Relaxed structures from a DFT study of one N2 molecule in organosilicate glass (SiCOH) with one methyl group to three Si (modelled as Si30C10O55H30)

They can include metastable forms, forms that only their symmetry keeps from distorting, and reference structures, such as a clean host or a free molecule. Many lattices were held, and may come from another functional. Learned potentials proposed many of the starting structures, and made any amorphous part.

A cell of the film with one added N2 (10 C, 30 H, 2 N, 55 O and 30 Si atoms), relaxed in r2SCAN+rVV10:
127
Lattice="11.9512 -0.0943 0.067 -0.0942 12.1278 0.0674 0.0664 0.0679 11.9111" pbc="T T T"
O 2.634 5.84 0.123
Si 2.776 2.341 0.193
Si 9.546 11.71 0.295
N 5.419 8.462 0.441
O 2.987 10.624 0.399
O 8.78 3.582 0.605
Si 8.402 5.169 0.628
C 7.873 11.021 0.595
O 3.499 1.039 0.831
O 9.78 6.038 0.815
H 7.935 9.983 0.939
O 1.852 2.993 1.329
O 0.378 6.816 1.275
H 7.321 11.602 1.339
N 4.924 8.275 1.419
O 11.563 4.252 1.476
Si 2.776 11.782 1.508
O 10.533 11.497 1.585
Si 11.075 5.764 1.739
O 1.178 12.005 1.684
H 6.293 5.021 1.85
C 7.266 5.491 2.032
O 11.543 1.769 2.113
Si 0.475 3.201 2.117
H 7.106 6.563 2.179
Si 11.79 0.187 2.279
H 7.68 5.08 2.96
H 4.603 11.072 3.004
H 4.3 2.56 3.064
H 9.768 8.569 3.052
C 3.522 11.222 3.087
H 5.312 1.12 3.228
O 10.652 5.932 3.291
H 3.072 10.254 3.337
H 8.67 10.943 3.35
H 11.497 8.468 3.411
H 6.011 2.721 3.479
C 5.115 2.109 3.642
O 0.855 3.582 3.632
H 10.665 10.008 3.555
C 10.557 8.939 3.716
H 5.484 5.926 3.824
H 8.115 0.353 3.873
H 3.32 11.905 3.916
O 11.674 12.003 3.929
H 7.053 11.004 4.066
C 8.072 11.404 4.138
H 4.8 7.278 4.721
O 2.716 5.026 4.784
C 5.249 6.286 4.827
Si 10.571 5.65 4.884
Si 1.27 4.337 4.993
O 10.793 2.003 5.158
O 9.63 4.362 5.198
Si 11.412 0.508 5.303
Si 4.75 2.128 5.443
O 0.125 5.428 5.35
H 6.188 6.386 5.382
Si 10.194 8.565 5.476
O 9.941 6.948 5.619
Si 4.091 5.145 5.664
O 3.305 1.465 5.836
Si 8.741 11.06 5.824
O 8.307 2.186 5.926
O 4.744 3.68 5.923
Si 9.739 2.936 5.963
O 8.908 9.438 6.032
O 0.813 0.679 6.114
O 10.23 11.685 6.067
O 1.392 3.268 6.202
O 5.862 1.294 6.277
H 4.457 8.972 6.415
O 11.485 8.952 6.383
Si 1.905 1.778 6.581
Si 7.364 1.242 6.864
O 7.769 11.816 6.902
H 4.277 10.626 7.021
O 3.697 5.707 7.124
C 4.449 9.586 7.321
O 10.242 3.132 7.484
Si 0.06 9.147 7.828
O 1.674 9.202 7.782
H 5.441 9.526 7.778
O 1.271 5.967 8.131
H 5.857 6.708 8.096
O 2.064 1.694 8.189
O 7.434 1.838 8.349
H 7.621 6.598 8.265
Si 2.857 6.009 8.442
Si 3.138 9.036 8.474
O 11.427 10.364 8.633
C 6.683 6.751 8.81
O 11.489 7.778 8.75
Si 10.678 3.651 8.947
H 5.053 0.556 8.981
O 10.754 5.269 8.953
O 3.284 7.482 8.96
Si 0.025 6.394 9.086
H 4.137 2.038 9.236
H 6.711 7.755 9.247
O 0.208 3.22 9.268
Si 1.09 1.887 9.474
O 6.392 4.001 9.491
O 0.07 0.65 9.586
C 4.968 1.444 9.616
Si 6.543 2.38 9.605
O 3.189 4.938 9.608
O 3.186 9.902 9.849
O 9.62 3.153 10.039
Si 11.603 11.137 10.035
Si 6.527 5.495 10.135
H 4.728 1.097 10.624
O 0.531 6.401 10.623
O 1.971 1.986 10.813
O 0.848 10.592 10.839
O 10.248 11.045 10.901
O 7.408 2.074 10.953
Si 3.753 5.058 11.129
O 7.825 5.625 11.105
O 5.212 5.743 11.098
Si 2.257 9.891 11.171
Si 8.909 2.534 11.351
H 7.365 11.1 11.574
O 3.917 3.551 11.71
O 1.97 8.393 11.687
O 9.707 1.25 11.877
Si 1.418 6.9 11.879

A cell of the film with one added N2 (10 C, 30 H, 2 N, 55 O and 30 Si atoms), relaxed in r2SCAN+rVV10:
127
Lattice="11.9512 -0.0943 0.067 -0.0942 12.1278 0.0674 0.0664 0.0679 11.9111" pbc="T T T"
O 2.615 5.86 0.101
Si 2.779 2.365 0.181
Si 9.566 11.71 0.297
O 3.01 10.63 0.388
O 8.78 3.573 0.601
Si 8.392 5.157 0.624
C 7.889 11.037 0.61
O 3.507 1.061 0.806
O 9.764 6.029 0.83
H 7.933 9.993 0.936
O 1.868 3.014 1.33
O 0.362 6.819 1.258
H 7.357 11.617 1.369
O 11.561 4.248 1.483
Si 2.817 11.793 1.495
O 10.569 11.49 1.573
Si 11.071 5.762 1.739
O 1.222 11.991 1.723
H 6.302 4.912 1.85
C 7.231 5.47 2.009
O 11.572 1.756 2.098
Si 0.485 3.198 2.112
H 6.979 6.532 2.087
Si 11.82 0.176 2.28
H 4.734 11.211 2.917
H 7.671 5.15 2.96
C 3.648 11.261 3.04
H 4.252 2.653 3.121
H 9.643 8.583 3.089
H 5.302 1.232 3.198
O 10.671 5.939 3.297
H 11.387 8.476 3.342
H 3.296 10.252 3.273
H 8.607 10.935 3.368
H 5.965 2.831 3.532
H 10.572 10.017 3.545
O 0.856 3.565 3.633
C 5.084 2.191 3.667
C 10.471 8.947 3.707
H 8.066 0.342 3.914
H 5.58 5.759 3.874
N 1.932 8.195 3.895
H 3.413 11.904 3.893
O 11.675 11.995 3.93
H 7.006 10.993 4.119
C 8.026 11.391 4.171
H 4.924 7.18 4.689
O 2.744 4.972 4.783
C 5.32 6.173 4.85
Si 10.592 5.646 4.887
N 2.2 7.921 4.939
Si 1.283 4.31 4.993
O 10.791 1.991 5.159
O 9.646 4.358 5.193
Si 11.406 0.494 5.304
O 0.149 5.415 5.346
H 6.241 6.255 5.437
Si 4.735 2.111 5.471
Si 10.183 8.566 5.48
O 9.97 6.943 5.631
Si 4.1 5.105 5.693
O 3.299 1.418 5.845
Si 8.728 11.047 5.844
O 8.305 2.183 5.921
Si 9.739 2.93 5.959
O 4.713 3.637 6.029
O 0.8 0.657 6.127
O 8.897 9.426 6.061
O 10.22 11.671 6.058
O 1.394 3.242 6.202
O 5.867 1.257 6.255
H 4.484 8.938 6.426
O 11.487 8.979 6.362
Si 1.901 1.75 6.588
Si 7.363 1.239 6.863
O 7.779 11.816 6.933
H 4.265 10.611 6.967
O 3.687 5.739 7.114
C 4.45 9.586 7.307
O 10.237 3.131 7.48
Si 0.054 9.17 7.813
O 1.666 9.233 7.778
H 5.434 9.56 7.784
O 1.256 5.982 8.114
H 5.865 6.701 8.082
O 2.058 1.68 8.196
H 7.627 6.548 8.241
O 7.416 1.859 8.337
Si 2.841 6.028 8.43
Si 3.132 9.052 8.462
O 11.423 10.384 8.625
O 11.473 7.794 8.72
C 6.697 6.732 8.79
Si 10.676 3.661 8.939
O 10.741 5.28 8.936
H 5.058 0.541 8.987
O 3.264 7.499 8.953
Si 0.009 6.412 9.065
H 4.133 2.016 9.244
H 6.755 7.741 9.21
O 0.211 3.241 9.252
Si 1.079 1.901 9.473
O 6.366 3.996 9.51
C 4.968 1.427 9.624
Si 6.534 2.377 9.609
O 3.177 4.955 9.593
O 11.994 0.582 9.654
O 3.194 9.914 9.838
O 9.626 3.158 10.036
Si 11.604 11.155 10.027
Si 6.518 5.497 10.132
H 4.731 1.078 10.631
O 0.512 6.428 10.603
O 1.955 2.007 10.815
O 0.869 10.637 10.822
O 7.418 2.062 10.943
O 10.256 11.036 10.901
Si 3.743 5.085 11.112
O 7.817 5.617 11.101
O 5.199 5.778 11.081
Si 2.266 9.91 11.16
Si 8.917 2.527 11.343
H 7.371 11.146 11.596
O 3.916 3.576 11.692
O 1.943 8.418 11.674
O 9.725 1.248 11.868
Si 1.401 6.921 11.861

A cell of the film with one added N2 (10 C, 30 H, 2 N, 55 O and 30 Si atoms), relaxed in r2SCAN+rVV10:
127
Lattice="11.9512 -0.0943 0.067 -0.0942 12.1278 0.0674 0.0664 0.0679 11.9111" pbc="T T T"
O 2.595 5.845 0.126
Si 2.77 2.348 0.187
Si 9.546 11.715 0.282
O 2.989 10.59 0.447
C 7.86 11.045 0.543
O 8.79 3.564 0.608
Si 8.375 5.142 0.643
O 3.488 1.032 0.804
O 9.736 6.032 0.851
H 7.896 9.998 0.863
O 0.334 6.844 1.244
O 1.846 2.981 1.333
H 7.31 11.619 1.294
O 11.572 4.273 1.468
Si 2.736 11.795 1.5
O 10.484 11.525 1.612
O 1.13 12.033 1.597
Si 11.057 5.775 1.741
H 6.286 4.865 1.872
C 7.207 5.437 2.027
O 11.518 1.796 2.119
Si 0.471 3.215 2.114
H 6.939 6.496 2.096
Si 11.771 0.212 2.261
N 3.255 7.714 2.737
H 7.647 5.131 2.983
H 4.294 2.542 3.072
H 9.771 8.577 3.066
H 4.454 11.058 3.116
C 3.391 11.317 3.143
H 5.326 1.114 3.22
O 10.677 5.941 3.303
N 2.347 7.761 3.378
H 11.504 8.482 3.407
H 8.605 10.899 3.36
H 6.004 2.72 3.49
H 2.838 10.433 3.476
C 5.115 2.096 3.644
O 0.865 3.601 3.624
H 10.667 10.02 3.559
C 10.566 8.95 3.72
H 5.473 5.97 3.846
H 8.09 0.326 3.882
O 11.722 12.019 3.91
H 3.231 12.094 3.894
H 7.01 10.993 4.122
C 8.036 11.378 4.159
O 2.757 5.008 4.786
Si 10.605 5.656 4.895
C 5.341 6.218 4.901
Si 1.299 4.336 4.989
H 5.025 7.263 4.962
O 10.806 2.002 5.144
O 9.658 4.369 5.202
Si 11.43 0.508 5.285
Si 4.759 2.089 5.449
O 0.16 5.429 5.357
H 6.315 6.13 5.395
Si 10.225 8.574 5.484
O 9.985 6.955 5.636
Si 4.121 5.106 5.69
Si 8.752 11.051 5.83
O 3.318 1.425 5.851
O 8.318 2.186 5.913
Si 9.753 2.933 5.952
O 4.751 3.633 5.952
O 10.245 11.677 6.026
O 0.817 0.672 6.116
O 8.933 9.433 6.051
O 1.419 3.256 6.187
O 5.884 1.25 6.258
H 4.381 9.036 6.37
O 11.522 8.978 6.378
Si 1.916 1.764 6.581
Si 7.382 1.241 6.859
O 7.812 11.822 6.927
O 3.706 5.67 7.14
H 4.314 10.658 7.071
C 4.451 9.597 7.308
O 10.25 3.115 7.475
H 5.46 9.465 7.709
Si 0.076 9.173 7.83
O 1.69 9.233 7.82
O 1.273 5.99 8.111
H 5.872 6.704 8.094
O 2.06 1.695 8.19
O 7.425 1.867 8.333
H 7.633 6.577 8.289
Si 2.855 6.008 8.442
Si 3.162 9.043 8.486
O 11.432 10.388 8.63
O 11.488 7.798 8.735
C 6.688 6.742 8.819
Si 10.678 3.666 8.929
O 10.748 5.284 8.902
O 3.302 7.48 8.943
H 5.067 0.533 8.987
Si 0.017 6.409 9.057
H 4.132 2.003 9.244
H 6.721 7.749 9.249
O 0.211 3.247 9.255
Si 1.081 1.907 9.468
O 6.346 4.001 9.503
C 4.974 1.421 9.621
Si 6.533 2.382 9.6
O 3.159 4.944 9.621
O 11.998 0.587 9.651
O 3.252 9.885 9.876
O 9.619 3.186 10.028
Si 11.627 11.158 10.032
Si 6.501 5.493 10.148
H 4.745 1.074 10.631
O 0.506 6.397 10.598
O 1.963 2.011 10.804
O 0.915 10.644 10.794
O 7.416 2.08 10.937
O 10.296 11.022 10.929
Si 3.729 5.072 11.138
O 7.798 5.597 11.12
O 5.183 5.769 11.1
Si 2.287 9.893 11.172
Si 8.919 2.538 11.331
H 7.364 11.16 11.516
O 3.909 3.566 11.721
O 1.933 8.399 11.653
O 9.729 1.248 11.824
Si 1.383 6.907 11.855

A cell of the film with one added N2 (10 C, 30 H, 2 N, 55 O and 30 Si atoms), relaxed in r2SCAN+rVV10:
127
Lattice="11.9512 -0.0943 0.067 -0.0942 12.1278 0.0674 0.0664 0.0679 11.9111" pbc="T T T"
O 2.626 5.845 0.119
Si 2.771 2.344 0.198
Si 9.583 11.744 0.318
O 3.004 10.603 0.423
O 8.759 3.587 0.601
Si 8.385 5.175 0.602
C 7.888 11.116 0.621
O 3.491 1.04 0.836
O 9.767 6.036 0.8
H 7.899 10.057 0.902
O 1.851 3.004 1.333
O 0.366 6.808 1.276
H 7.399 11.681 1.419
O 11.543 4.244 1.479
Si 2.792 11.774 1.521
O 10.552 11.497 1.615
Si 11.057 5.76 1.732
O 1.195 11.988 1.719
H 6.292 4.958 1.834
C 7.222 5.518 1.98
H 6.97 6.582 2.03
O 11.561 1.763 2.134
Si 0.473 3.207 2.121
Si 11.81 0.184 2.309
H 7.658 5.221 2.94
H 4.336 2.547 3.038
H 9.813 8.598 3.043
H 4.638 11.081 3.003
C 3.558 11.227 3.096
H 5.344 1.109 3.243
O 10.624 5.936 3.281
H 8.727 10.972 3.33
H 11.532 8.451 3.433
H 3.114 10.258 3.352
H 6.041 2.713 3.477
C 5.141 2.105 3.635
O 0.846 3.599 3.635
H 10.736 10.012 3.569
C 10.599 8.945 3.722
H 8.191 0.395 3.843
H 5.459 5.993 3.807
H 3.358 11.911 3.925
H 7.099 11.063 4.019
O 11.688 12.01 3.961
C 8.124 11.445 4.107
H 4.754 7.33 4.714
O 2.703 5.06 4.758
C 5.219 6.344 4.812
Si 10.555 5.667 4.877
Si 1.261 4.369 4.986
O 10.78 2.017 5.155
O 9.623 4.377 5.205
Si 11.413 0.53 5.325
O 0.115 5.46 5.336
Si 4.751 2.158 5.431
H 6.157 6.457 5.366
Si 10.196 8.579 5.474
Si 4.077 5.179 5.638
O 9.924 6.965 5.611
O 3.297 1.512 5.82
Si 8.751 11.085 5.803
O 8.295 2.206 5.937
O 4.751 3.721 5.875
Si 9.73 2.95 5.967
O 8.906 9.462 6.002
O 0.809 0.723 6.14
O 10.233 11.709 6.096
O 1.389 3.313 6.205
O 5.845 1.333 6.295
H 4.419 9.003 6.395
O 11.472 8.959 6.406
Si 1.908 1.824 6.585
Si 7.352 1.252 6.864
O 7.747 11.825 6.862
H 4.255 10.65 7.024
O 3.671 5.708 7.106
C 4.432 9.606 7.308
O 10.242 3.136 7.486
H 5.433 9.541 7.743
Si 0.055 9.157 7.847
O 1.668 9.216 7.797
H 5.869 6.334 7.949
O 1.262 5.979 8.133
O 2.085 1.745 8.192
H 7.602 6.567 8.271
O 7.438 1.809 8.363
Si 2.85 6.015 8.435
Si 3.138 9.044 8.476
C 6.602 6.589 8.717
O 11.429 10.377 8.651
O 11.49 7.791 8.774
Si 10.675 3.663 8.948
O 10.743 5.281 8.943
O 3.29 7.486 8.946
H 5.188 0.347 9.145
Si 0.017 6.401 9.091
H 6.399 7.609 9.05
H 4.184 1.796 9.207
N 8.502 9.314 9.172
O 0.207 3.242 9.273
N 7.64 9.985 9.38
Si 1.096 1.912 9.471
O 0.079 0.671 9.56
O 6.35 3.902 9.575
O 3.188 4.946 9.602
C 5.022 1.287 9.684
Si 6.555 2.287 9.651
O 3.205 9.894 9.86
O 9.617 3.166 10.04
Si 11.626 11.163 10.042
Si 6.503 5.428 10.13
O 0.518 6.387 10.628
H 4.746 1.022 10.707
O 1.965 1.99 10.819
O 0.886 10.638 10.838
O 10.284 11.069 10.929
O 7.463 1.989 10.972
Si 3.745 5.06 11.126
O 7.82 5.616 11.066
O 5.208 5.739 11.102
Si 2.272 9.894 11.179
Si 8.939 2.529 11.36
H 7.348 11.292 11.629
O 3.911 3.551 11.706
O 1.938 8.398 11.677
O 9.795 1.285 11.895
Si 1.406 6.899 11.878

A cell of the film with one added N2 (10 C, 30 H, 2 N, 55 O and 30 Si atoms), relaxed in r2SCAN+rVV10:
127
Lattice="11.9512 -0.0943 0.067 -0.0942 12.1278 0.0674 0.0664 0.0679 11.9111" pbc="T T T"
O 2.658 5.921 0.147
Si 2.803 2.43 0.211
Si 9.545 11.766 0.305
O 3.025 10.696 0.405
O 8.847 3.688 0.542
Si 8.438 5.266 0.603
C 7.874 11.078 0.619
O 3.52 1.121 0.842
O 9.809 6.133 0.851
H 7.931 10.028 0.924
O 0.407 6.895 1.305
O 1.888 3.091 1.351
H 7.34 11.636 1.393
O 11.583 4.33 1.516
Si 2.803 11.856 1.51
O 10.549 11.56 1.582
O 1.201 12.061 1.668
H 6.368 4.943 1.849
Si 11.103 5.847 1.774
C 7.261 5.565 1.978
H 6.942 6.612 2.003
O 11.577 1.83 2.075
Si 0.5 3.264 2.126
Si 11.814 0.247 2.263
N 8.721 1.62 2.865
H 7.716 5.316 2.942
N 8.161 2.568 3.017
H 4.634 11.204 3.03
C 3.546 11.304 3.093
H 5.243 1.317 3.225
H 3.987 2.561 3.231
H 9.627 8.595 3.174
O 10.694 6.013 3.333
H 3.134 10.313 3.318
H 11.375 8.621 3.432
H 5.675 3.003 3.513
H 8.331 10.882 3.46
H 10.444 10.099 3.627
C 4.917 2.237 3.713
O 0.865 3.594 3.656
O 11.812 -0.055 3.847
C 10.422 9.024 3.793
H 5.54 5.687 3.868
H 3.298 11.961 3.93
H 7.24 12.075 4.187
C 7.717 11.103 4.335
H 6.919 10.35 4.387
H 4.969 7.129 4.706
O 2.731 5.003 4.845
Si 10.6 5.683 4.917
C 5.336 6.108 4.854
Si 1.279 4.321 5.031
O 10.794 2.035 5.169
O 9.637 4.396 5.185
Si 11.379 0.525 5.287
O 0.14 5.415 5.394
H 6.281 6.157 5.405
Si 4.689 2.108 5.534
Si 10.189 8.599 5.567
Si 4.095 5.105 5.744
O 9.99 6.972 5.686
O 3.282 1.367 5.93
Si 8.658 11.017 5.922
O 10.142 11.694 5.938
O 8.325 2.215 5.971
Si 9.75 2.979 5.972
O 4.645 3.622 6.129
O 0.741 0.656 6.167
O 1.394 3.227 6.216
O 8.924 9.424 6.236
O 5.885 1.281 6.254
H 4.444 9.04 6.411
O 11.521 9.007 6.406
Si 1.866 1.73 6.628
Si 7.368 1.284 6.904
H 4.308 10.696 7.024
O 7.8 11.866 7.03
O 3.715 5.808 7.144
C 4.467 9.652 7.319
O 10.286 3.216 7.473
O 1.697 9.289 7.804
H 5.465 9.57 7.758
Si 0.085 9.227 7.854
H 5.856 6.825 8.105
O 2.025 1.678 8.235
O 1.289 6.044 8.159
H 7.621 6.71 8.264
O 7.393 1.936 8.363
Si 2.876 6.094 8.468
Si 3.162 9.118 8.489
O 11.447 10.454 8.643
C 6.686 6.866 8.814
O 11.516 7.862 8.788
H 4.993 0.722 8.948
Si 10.701 3.724 8.945
O 10.773 5.342 8.977
O 3.302 7.567 8.982
Si 0.043 6.471 9.116
H 6.723 7.871 9.247
H 4.105 2.203 9.29
O 0.225 3.293 9.284
Si 1.076 1.945 9.521
O 6.398 4.117 9.498
C 4.934 1.58 9.626
Si 6.52 2.495 9.621
O 3.219 5.026 9.632
O 11.981 0.639 9.739
O 3.216 9.984 9.861
O 9.62 3.186 9.993
Si 6.544 5.61 10.142
Si 11.605 11.201 10.065
H 4.708 1.187 10.62
O 0.548 6.471 10.653
O 1.977 2.075 10.844
O 0.873 10.665 10.844
O 10.247 11.074 10.923
O 7.394 2.183 10.964
O 7.866 5.74 11.082
O 5.24 5.848 11.123
Si 3.784 5.15 11.153
Si 2.284 9.967 11.182
Si 8.918 2.604 11.323
H 7.348 11.199 11.611
O 3.949 3.637 11.726
O 1.986 8.471 11.697
O 9.686 1.304 11.86
Si 1.441 6.978 11.903

A cell of the film with one added N2 (10 C, 30 H, 2 N, 55 O and 30 Si atoms), relaxed in r2SCAN+rVV10:
127
Lattice="12.0529 -0.1665 0.149 -0.1665 11.8521 0.194 0.1479 0.1981 12.4905" pbc="T T T"
O 10.391 0.07 0.243
H 2.896 3.983 0.544
O 3.812 9.132 0.519
C 8.286 9.501 0.561
H 9.364 9.655 0.624
O 4.23 1.208 0.69
Si 8.746 5.394 0.748
Si 2.643 1.564 0.753
H 7.802 10.377 0.995
H 1.274 3.563 1.132
O 5.651 7.328 1.131
H 10.191 7.35 1.054
O 6.649 2.158 1.176
C 2.339 3.317 1.214
H 8.02 8.639 1.177
O 9.309 2.141 1.42
Si 10.115 0.767 1.674
Si 5.458 1.208 1.715
H 2.768 6.385 1.708
C 9.739 6.598 1.707
Si 4.41 8.21 1.72
O 1.908 0.544 1.816
O 7.996 4.363 1.764
Si 7.926 2.776 1.968
O 5.868 11.557 2.135
H 2.662 3.519 2.24
H 10.548 6.051 2.201
C 3.132 7.109 2.444
O 11.488 1.09 2.474
H 9.158 7.11 2.478
O 9.023 11.613 2.708
H 2.278 7.693 2.8
Si 0.737 0.488 2.936
O 5 9.166 2.901
H 11.735 7.765 3.129
O 4.912 1.75 3.156
H 3.541 6.55 3.292
Si 5.721 10.512 3.378
O 7.769 2.404 3.519
O 0.127 10.82 3.48
N 10.835 3.769 3.901
O 7.206 10.174 3.945
N 11.83 4.259 3.98
Si 8.6 10.98 4.129
C 11.727 7.924 4.209
O 1.226 1.219 4.29
H 0.656 7.813 4.456
O 4.859 11.271 4.539
Si 4.934 1.03 4.617
H 10.984 7.249 4.646
Si 11.359 9.667 4.641
O 9.752 9.963 4.591
O 8.582 0.354 4.988
Si 7.778 1.769 4.991
O 3.626 1.459 5.42
O 6.242 1.517 5.442
H 6.349 7.757 5.464
Si 2.024 1.486 5.684
H 1.775 3.938 5.771
O 8.503 2.834 5.938
H 6.955 6.17 5.971
H 5.215 6.498 5.988
C 6.201 6.938 6.175
O 11.812 9.955 6.167
C 1.501 3.088 6.403
H 0.415 3.101 6.546
O 1.738 0.302 6.75
H 11.961 6.654 7.025
H 1.967 3.219 7.385
Si 8.924 3.228 7.434
O 9.725 4.631 7.402
H 0.744 5.451 7.631
Si 11.322 10.095 7.694
C 0.046 6.272 7.813
Si 6.338 7.533 7.906
O 3.198 10.278 7.93
O 10.503 11.471 7.893
O 9.875 2.058 8.044
O 7.771 8.284 8.119
O 10.375 8.851 8.07
O 5.172 8.615 8.223
Si 1.921 11.224 8.205
O 8.106 0.07 8.277
O 7.583 3.342 8.327
H 3.658 4.623 8.36
Si 9.643 0.527 8.526
H 0.5 6.959 8.533
O 0.608 10.29 8.466
Si 10.496 5.469 8.587
O 6.212 6.28 8.943
Si 9.165 8.206 8.927
Si 4.469 9.902 8.872
O 5.443 11.197 8.886
H 3.107 6.131 9.106
O 9.541 6.654 9.157
O 2.419 0.272 9.328
C 3.598 5.173 9.305
Si 6.746 11.832 9.585
O 10.695 4.432 9.813
Si 7.172 2.995 9.859
O 6.629 1.474 9.952
H 2.967 4.596 9.99
Si 5.289 5.425 9.975
O 9.855 0.436 10.131
O 6 3.997 10.291
O 9.039 9.019 10.32
O 3.97 9.55 10.365
H 1.322 7.985 10.649
O 0.232 0.327 10.676
Si 1.827 0.239 10.838
O 8.498 3.179 10.778
O 7.194 10.895 10.811
Si 10.004 3.713 11.076
O 6.657 8.389 11.249
Si 10.917 0.85 11.272
Si 7.844 9.507 11.33
O 10.981 2.461 11.407
O 5.224 6.214 11.407
H 2.53 6.995 11.495
C 1.944 7.918 11.548
O 2.277 1.509 11.722
Si 3.029 9.401 11.677
O 2.097 10.733 11.783
Si 6.355 7.091 12.165
O 9.926 4.767 12.29
O 7.739 6.274 12.327
H 1.273 7.85 12.41

A cell of the film with one added N2 (10 C, 30 H, 2 N, 55 O and 30 Si atoms), relaxed in r2SCAN+rVV10:
127
Lattice="12.0529 -0.1665 0.149 -0.1665 11.8521 0.194 0.1479 0.1981 12.4905" pbc="T T T"
O 10.354 0.086 0.236
O 3.83 9.15 0.534
H 2.92 3.971 0.594
C 8.321 9.476 0.566
H 9.398 9.64 0.619
O 4.227 1.162 0.682
Si 8.72 5.384 0.742
Si 2.649 1.553 0.766
H 7.833 10.334 1.034
O 5.665 7.338 1.127
O 6.662 2.072 1.163
H 1.32 3.558 1.245
H 10.227 7.265 1.198
H 8.073 8.592 1.158
C 2.385 3.299 1.275
O 9.32 2.159 1.446
H 2.813 6.353 1.628
Si 10.104 0.768 1.678
Si 5.455 1.147 1.706
O 7.911 4.335 1.691
Si 4.414 8.202 1.723
O 1.898 0.517 1.8
C 9.688 6.524 1.796
Si 7.904 2.756 1.95
O 5.846 11.491 2.133
H 2.757 3.477 2.289
H 10.424 5.927 2.344
C 3.124 7.076 2.388
O 11.482 1.061 2.476
H 9.07 7.05 2.529
H 2.24 7.637 2.708
O 8.999 11.617 2.706
Si 0.732 0.451 2.924
O 4.989 9.123 2.942
O 4.918 1.706 3.143
H 11.619 7.756 3.122
H 3.504 6.516 3.249
Si 5.721 10.474 3.397
O 7.751 2.434 3.514
O 0.123 10.781 3.46
O 7.213 10.149 3.951
Si 8.59 10.986 4.133
C 11.634 7.899 4.204
O 1.23 1.167 4.279
H 0.547 7.72 4.43
Si 4.937 1.013 4.617
H 10.854 7.264 4.638
Si 11.351 9.655 4.644
O 9.753 9.996 4.615
O 4.885 11.252 4.565
O 8.553 0.368 4.978
Si 7.764 1.79 4.984
N 2.736 9.057 5.254
O 3.623 1.44 5.409
O 6.231 1.538 5.442
H 6.327 7.784 5.454
H 1.72 3.929 5.594
Si 2.02 1.486 5.662
N 2.981 8.109 5.782
O 8.505 2.851 5.924
H 7.04 6.245 5.969
H 5.281 6.454 5.986
C 6.233 6.96 6.169
O 11.833 9.942 6.164
C 1.487 3.122 6.295
H 0.405 3.119 6.466
O 1.727 0.346 6.773
H 11.953 6.692 7.031
H 1.977 3.337 7.25
Si 8.932 3.24 7.421
O 9.729 4.644 7.398
H 0.741 5.477 7.606
Si 11.334 10.103 7.687
C 0.044 6.295 7.809
Si 6.343 7.564 7.899
O 10.507 11.478 7.87
O 9.889 2.068 8.019
O 3.21 10.333 7.954
O 7.771 8.322 8.124
O 10.386 8.862 8.071
O 5.166 8.641 8.209
Si 1.92 11.264 8.221
O 8.117 0.087 8.279
O 7.594 3.347 8.319
H 3.666 4.633 8.359
Si 9.657 0.54 8.509
H 0.506 6.969 8.537
O 0.616 10.312 8.467
Si 10.496 5.485 8.582
O 6.217 6.309 8.934
Si 9.169 8.224 8.924
Si 4.478 9.924 8.886
O 5.466 11.205 8.915
H 3.119 6.152 9.085
O 9.533 6.667 9.145
O 2.408 0.311 9.344
C 3.606 5.195 9.297
Si 6.769 11.85 9.602
O 10.7 4.452 9.812
Si 7.182 3.013 9.853
O 6.639 1.493 9.957
H 2.974 4.628 9.988
Si 5.298 5.449 9.965
O 9.88 0.456 10.111
O 6.014 4.023 10.278
O 9.051 9.031 10.321
O 3.976 9.555 10.373
O 0.235 0.328 10.717
H 1.306 8.046 10.674
O 8.506 3.195 10.774
O 7.234 10.927 10.834
Si 1.832 0.271 10.858
Si 10.011 3.73 11.074
O 6.657 8.426 11.248
Si 10.916 0.865 11.276
Si 7.865 9.523 11.337
O 10.986 2.477 11.41
O 5.235 6.239 11.398
H 2.51 7.031 11.496
C 1.937 7.961 11.566
O 2.27 1.551 11.732
Si 3.043 9.428 11.694
O 2.135 10.775 11.8
Si 6.364 7.119 12.154
O 9.925 4.781 12.291
O 7.757 6.313 12.303
H 1.273 7.891 12.435
